Relaxed structures from a DFT study of cyclo[CH(SiH3)CHCHCHCH] adsorbed on Si-terminated hexagonal MoSi2(10-11)

They can include metastable forms and reference structures, such as a clean host or a free molecule. Learned potentials proposed many of the starting structures, and made any amorphous part.

A slab (C5H8Mo18Si43), relaxed in rev-vdW-DF2 with the first 27 atoms held:
74
Lattice="10.3614 0 0 -1.1248 10.3002 0 0 0 25" pbc="T T F"
Si 4.466 0.665 6
Si 9.451 2.389 6.018
Si 7.545 4.098 6
Si 2.169 5.822 6.018
Si 0.262 7.532 6
Si 5.248 9.255 6.018
Si 1.502 1.751 6.596
Si 4.58 5.184 6.596
Si 7.659 8.617 6.596
Si 7.383 1.099 7.139
Mo 5.476 2.832 7.148
Si 0.1 4.532 7.139
Mo 8.555 6.265 7.148
Si 3.179 7.965 7.139
Mo 1.273 9.699 7.148
Mo 9.818 0.487 7.717
Mo 2.536 3.92 7.717
Mo 5.614 7.354 7.717
Si 3.408 1.566 8.296
Mo 8.417 3.292 8.287
Si 6.487 4.999 8.296
Mo 1.134 6.726 8.287
Si -0.796 8.433 8.296
Mo 4.213 10.159 8.287
Si 0.491 2.657 8.839
Si 3.57 6.09 8.839
Si 6.649 9.524 8.839
Si 1.388 0.373 9.379
Si 6.369 2.107 9.421
Si 4.465 3.803 9.376
Si 9.444 5.554 9.418
Si 7.541 7.242 9.374
Si 2.149 8.953 9.425
Si 8.766 1.473 10.072
Si 1.48 4.913 10.075
Si 4.562 8.342 10.088
Si 4.29 0.817 10.513
Mo 5.416 5.99 10.479
Mo 8.49 9.423 10.482
Mo 2.336 2.54 10.582
Si 7.344 4.279 10.573
Si 0.073 7.697 10.594
Mo 9.738 3.646 11.133
Mo 6.708 0.188 11.177
Mo 2.508 7.046 11.214
Mo 5.274 3.032 11.603
Mo 8.34 6.488 11.604
Mo 1.057 9.893 11.602
Si 0.28 1.256 11.816
Si 3.407 4.702 11.81
Si 6.476 8.144 11.833
Si 7.676 2.423 12.216
Si 3.44 9.332 12.241
Si 0.357 5.824 12.259
Si 1.319 3.55 12.749
Si 8.783 0.017 12.846
Si 3.452 1.565 12.793
Si 6.329 5.154 12.815
Si 4.577 6.866 12.833
Si 9.377 8.595 12.826
C 2.912 2.051 14.589
C 1.655 2.971 14.566
H 4.848 3.131 14.703
H 0.741 2.448 14.899
H 2.652 1.094 15.076
C 4.011 2.834 15.374
C 2.03 4.133 15.438
H 1.337 4.948 15.657
C 3.302 4.064 15.857
H 5.462 0.592 16.074
H 3.797 4.827 16.462
Si 4.809 1.772 16.723
H 5.837 2.551 17.476
H 3.757 1.287 17.666

A slab (C5H8Mo18Si43), relaxed in rev-vdW-DF2 with the first 27 atoms held:
74
Lattice="10.3614 0 0 -1.1248 10.3002 0 0 0 25" pbc="T T F"
Si 4.466 0.665 6
Si 9.451 2.389 6.018
Si 7.545 4.098 6
Si 2.169 5.822 6.018
Si 0.262 7.532 6
Si 5.248 9.255 6.018
Si 1.502 1.751 6.596
Si 4.58 5.184 6.596
Si 7.659 8.617 6.596
Si 7.383 1.099 7.139
Mo 5.476 2.832 7.148
Si 0.1 4.532 7.139
Mo 8.555 6.265 7.148
Si 3.179 7.965 7.139
Mo 1.273 9.699 7.148
Mo 9.818 0.487 7.717
Mo 2.536 3.92 7.717
Mo 5.614 7.354 7.717
Si 3.408 1.566 8.296
Mo 8.417 3.292 8.287
Si 6.487 4.999 8.296
Mo 1.134 6.726 8.287
Si -0.796 8.433 8.296
Mo 4.213 10.159 8.287
Si 0.491 2.657 8.839
Si 3.57 6.09 8.839
Si 6.649 9.524 8.839
Si 1.383 0.375 9.372
Si 6.352 2.086 9.425
Si 4.466 3.808 9.379
Si 9.449 5.54 9.422
Si 7.546 7.235 9.375
Si 2.16 8.985 9.418
Si 8.765 1.475 10.086
Si 1.486 4.907 10.073
Si 4.558 8.348 10.071
Mo 2.331 2.555 10.48
Si 7.368 4.25 10.515
Mo 8.494 9.423 10.481
Si 4.277 0.83 10.588
Mo 5.419 5.975 10.582
Si 0.063 7.709 10.576
Mo 2.461 7.077 11.141
Mo 6.71 0.176 11.216
Mo 9.786 3.623 11.177
Mo 5.257 3.023 11.6
Mo 8.355 6.463 11.609
Mo 1.056 9.919 11.602
Si 0.318 1.278 11.833
Si 3.36 4.688 11.825
Si 6.509 8.148 11.789
Si 7.64 2.469 12.24
Si 0.398 5.853 12.222
Si 3.425 9.272 12.258
Si 4.421 7.003 12.722
Si 8.787 0.01 12.836
Si 3.217 1.723 12.821
Si 1.498 3.445 12.842
Si 6.518 4.999 12.8
Si 9.403 8.583 12.816
C 5.904 5.479 14.624
C 4.789 6.558 14.552
H 2.632 5.964 14.654
H 5.139 7.502 15.005
H 6.812 5.835 15.139
C 5.248 4.319 15.295
C 3.544 5.965 15.288
H 5.759 3.369 15.459
C 3.969 4.568 15.62
H 3.291 3.845 16.077
H 2.703 8.37 16.371
Si 3.098 7 16.817
H 1.968 6.372 17.565
H 4.297 7.097 17.702

A slab (C5H8Mo18Si43), relaxed in rev-vdW-DF2 with the first 27 atoms held:
74
Lattice="10.3614 0 0 -1.1248 10.3002 0 0 0 25" pbc="T T F"
Si 4.466 0.665 6
Si 9.451 2.389 6.018
Si 7.545 4.098 6
Si 2.169 5.822 6.018
Si 0.262 7.532 6
Si 5.248 9.255 6.018
Si 1.502 1.751 6.596
Si 4.58 5.184 6.596
Si 7.659 8.617 6.596
Si 7.383 1.099 7.139
Mo 5.476 2.832 7.148
Si 0.1 4.532 7.139
Mo 8.555 6.265 7.148
Si 3.179 7.965 7.139
Mo 1.273 9.699 7.148
Mo 9.818 0.487 7.717
Mo 2.536 3.92 7.717
Mo 5.614 7.354 7.717
Si 3.408 1.566 8.296
Mo 8.417 3.292 8.287
Si 6.487 4.999 8.296
Mo 1.134 6.726 8.287
Si -0.796 8.433 8.296
Mo 4.213 10.159 8.287
Si 0.491 2.657 8.839
Si 3.57 6.09 8.839
Si 6.649 9.524 8.839
Si 1.387 0.374 9.379
Si 6.37 2.106 9.421
Si 4.467 3.801 9.374
Si 9.443 5.551 9.418
Si 7.542 7.242 9.371
Si 2.148 8.952 9.425
Si 8.768 1.472 10.073
Si 1.48 4.915 10.074
Si 4.561 8.342 10.086
Si 4.289 0.817 10.512
Mo 5.415 5.989 10.481
Mo 8.49 9.42 10.48
Mo 2.339 2.542 10.584
Si 7.348 4.277 10.576
Si 0.073 7.697 10.588
Mo 9.746 3.641 11.146
Mo 6.706 0.19 11.174
Mo 2.506 7.043 11.219
Mo 5.276 3.03 11.607
Mo 8.337 6.486 11.601
Mo 1.052 9.892 11.601
Si 0.28 1.258 11.825
Si 3.434 4.714 11.791
Si 6.473 8.144 11.833
Si 7.679 2.419 12.222
Si 3.437 9.34 12.242
Si 0.345 5.839 12.258
Si 1.344 3.575 12.737
Si 8.774 0.011 12.841
Si 3.45 1.576 12.796
Si 6.324 5.149 12.817
Si 4.586 6.879 12.838
Si 9.363 8.589 12.82
H 0.867 10.23 14.538
C 2.834 1.988 14.597
C 1.768 3.123 14.576
H 2.145 4.063 15.016
H 3.724 2.323 15.155
C 2.138 0.763 15.266
C 0.594 2.556 15.311
H -0.322 3.126 15.479
C 0.795 1.282 15.679
H 3.345 9.81 16.037
H 0.056 0.657 16.185
Si 3.193 0.001 16.641
H 1.351 9.156 17.277
H 3.509 1.033 17.673

A slab (C5H8Mo18Si43), relaxed in rev-vdW-DF2 with the first 27 atoms held:
74
Lattice="10.3614 0 0 -1.1248 10.3002 0 0 0 25" pbc="T T F"
Si 4.466 0.665 6
Si 9.451 2.389 6.018
Si 7.545 4.098 6
Si 2.169 5.822 6.018
Si 0.262 7.532 6
Si 5.248 9.255 6.018
Si 1.502 1.751 6.596
Si 4.58 5.184 6.596
Si 7.659 8.617 6.596
Si 7.383 1.099 7.139
Mo 5.476 2.832 7.148
Si 0.1 4.532 7.139
Mo 8.555 6.265 7.148
Si 3.179 7.965 7.139
Mo 1.273 9.699 7.148
Mo 9.818 0.487 7.717
Mo 2.536 3.92 7.717
Mo 5.614 7.354 7.717
Si 3.408 1.566 8.296
Mo 8.417 3.292 8.287
Si 6.487 4.999 8.296
Mo 1.134 6.726 8.287
Si -0.796 8.433 8.296
Mo 4.213 10.159 8.287
Si 0.491 2.657 8.839
Si 3.57 6.09 8.839
Si 6.649 9.524 8.839
Si 1.383 0.373 9.374
Si 6.354 2.085 9.424
Si 4.47 3.806 9.377
Si 9.443 5.539 9.42
Si 7.544 7.241 9.372
Si 2.161 8.989 9.417
Si 8.767 1.477 10.085
Si 1.476 4.902 10.063
Si 4.559 8.343 10.074
Mo 2.332 2.553 10.479
Si 7.364 4.253 10.514
Mo 8.501 9.429 10.473
Si 4.279 0.833 10.593
Mo 5.407 5.971 10.607
Si 0.058 7.715 10.571
Mo 2.451 7.078 11.121
Mo 6.714 0.179 11.206
Mo 9.788 3.622 11.184
Mo 5.268 3.027 11.598
Mo 8.349 6.462 11.592
Mo 1.058 9.921 11.607
Si 0.321 1.279 11.831
Si 3.349 4.687 11.784
Si 6.47 8.118 11.819
Si 7.646 2.443 12.23
Si 0.39 5.86 12.205
Si 3.438 9.253 12.246
Si 3.223 1.726 12.826
Si 1.505 3.445 12.845
Si 6.606 4.966 12.838
Si 4.338 6.992 12.801
Si 9.403 8.58 12.815
Si 7.657 10.288 12.826
H 4.213 4.465 14.374
C 4.368 6.656 14.718
C 6.256 5.205 14.778
C 4.735 5.186 15.028
H 3.401 7.001 15.117
H 6.825 4.379 15.237
C 6.653 6.578 15.207
C 5.586 7.403 15.19
H 7.683 6.873 15.409
H 5.602 8.478 15.375
Si 4.268 4.68 16.8
H 2.778 4.701 16.918
H 4.76 3.291 17.046
H 4.854 5.602 17.815

A slab (C5H8Mo18Si43), relaxed in rev-vdW-DF2 with the first 27 atoms held:
74
Lattice="10.3614 0 0 -1.1248 10.3002 0 0 0 25" pbc="T T F"
Si 4.466 0.665 6
Si 9.451 2.389 6.018
Si 7.545 4.098 6
Si 2.169 5.822 6.018
Si 0.262 7.532 6
Si 5.248 9.255 6.018
Si 1.502 1.751 6.596
Si 4.58 5.184 6.596
Si 7.659 8.617 6.596
Si 7.383 1.099 7.139
Mo 5.476 2.832 7.148
Si 0.1 4.532 7.139
Mo 8.555 6.265 7.148
Si 3.179 7.965 7.139
Mo 1.273 9.699 7.148
Mo 9.818 0.487 7.717
Mo 2.536 3.92 7.717
Mo 5.614 7.354 7.717
Si 3.408 1.566 8.296
Mo 8.417 3.292 8.287
Si 6.487 4.999 8.296
Mo 1.134 6.726 8.287
Si -0.796 8.433 8.296
Mo 4.213 10.159 8.287
Si 0.491 2.657 8.839
Si 3.57 6.09 8.839
Si 6.649 9.524 8.839
Si 1.388 0.368 9.375
Si 6.363 2.118 9.418
Si 4.462 3.808 9.372
Si 9.431 5.519 9.425
Si 7.545 7.241 9.379
Si 2.167 8.973 9.422
Si 8.762 1.481 10.071
Si 1.483 4.908 10.086
Si 4.565 8.34 10.073
Mo 2.336 2.556 10.481
Mo 5.41 5.988 10.48
Si 0.086 7.683 10.515
Si 4.266 0.843 10.576
Si 7.356 4.263 10.588
Mo 8.498 9.408 10.582
Mo 6.665 0.21 11.141
Mo 9.789 3.61 11.216
Mo 2.504 7.057 11.177
Mo 5.259 3.052 11.602
Mo 8.336 6.456 11.601
Mo 1.072 9.896 11.608
Si 0.351 1.281 11.79
Si 3.397 4.712 11.833
Si 6.438 8.121 11.823
Si 0.358 5.902 12.24
Si 3.476 9.287 12.222
Si 7.629 2.405 12.258
Si 8.625 0.136 12.723
Si 3.246 1.716 12.816
Si 1.505 3.443 12.836
Si 6.297 5.157 12.821
Si 4.576 6.878 12.841
Si -0.764 8.432 12.799
C 8.993 8.919 14.624
H 5.718 9.344 14.637
C 7.863 9.985 14.552
H 9.324 0.629 15.013
H -0.462 9.291 15.129
C 8.357 7.757 15.309
C 6.624 9.372 15.281
H 8.884 6.817 15.482
C 7.073 7.986 15.629
H 6.407 7.256 16.092
H 6.843 1.471 16.323
Si 7.257 0.113 16.791
H 5.001 9.772 17.524
H 8.437 0.244 17.696
